Relaxed crystal structures

Sr2ZnS3 (Pnma), relaxed in r2SCAN:
{"group": "Pnma", "cell": {"a": 8.481, "b": 4.072, "c": 16.434}, "sites": [["Sr", "4c", 0.0804, 0.25, 0.2148], ["Sr", "4c", 0.2426, 0.25, 0.958], ["Zn", "4c", 0.1282, 0.25, 0.6339], ["S", "4c", 0.0062, 0.25, 0.4006], ["S", "4c", 0.1813, 0.25, 0.7738], ["S", "4c", 0.3737, 0.25, 0.5718]]}

Sr2ZnS3 (Pnma), relaxed in PBEsol:
{"group": "Pnma", "cell": {"a": 8.372, "b": 4.026, "c": 16.211}, "sites": [["Sr", "4c", 0.0792, 0.25, 0.2147], ["Sr", "4c", 0.2427, 0.25, 0.9584], ["Zn", "4c", 0.128, 0.25, 0.6339], ["S", "4c", 0.0068, 0.25, 0.4014], ["S", "4c", 0.1833, 0.25, 0.7747], ["S", "4c", 0.3766, 0.25, 0.5719]]}

Cu2ZnSiTeS3 (Cm), relaxed in r2SCAN:
{"group": "Cm", "cell": {"a": 7.717, "b": 7.564, "c": 6.607, "beta": 124.74}, "sites": [["Cu", "4b", 0, 0.2186, 0], ["Zn", "2a", 0.4909, 0, 0.4605], ["Si", "2a", 0.9631, 0, 0.4618], ["Te", "2a", 0.3554, 0, 0.7411], ["S", "2a", 0.8617, 0, 0.7054], ["S", "4b", 0.3582, 0.2683, 0.2249]]}

Cu2ZnSiS4 (I-42m), relaxed in r2SCAN:
{"group": "I-42m", "cell": {"a": 5.224, "c": 10.483}, "sites": [["Zn", "2a", 0, 0, 0], ["Si", "2b", 0, 0, 0.5], ["Cu", "4d", 0, 0.5, 0.25], ["S", "8i", 0.2669, 0.2669, 0.1227]]}

Cu2ZnSiTeS3 (P1), relaxed in r2SCAN:
{"group": "P1", "cell": {"a": 5.437, "b": 5.45, "c": 6.672, "alpha": 115.07, "beta": 115.05, "gamma": 89.34}, "sites": [["Cu", "1a", 0.973, 0.973, 0.982], ["Cu", "1a", 0.2366, 0.7951, 0.5301], ["Zn", "1a", 0.7829, 0.2406, 0.5203], ["Si", "1a", 0.5134, 0.515, 0.9921], ["Te", "1a", 0.3745, 0.392, 0.254], ["S", "1a", 0.8633, 0.858, 0.2322], ["S", "1a", 0.1529, 0.624, 0.7626], ["S", "1a", 0.6152, 0.1501, 0.7622]]}
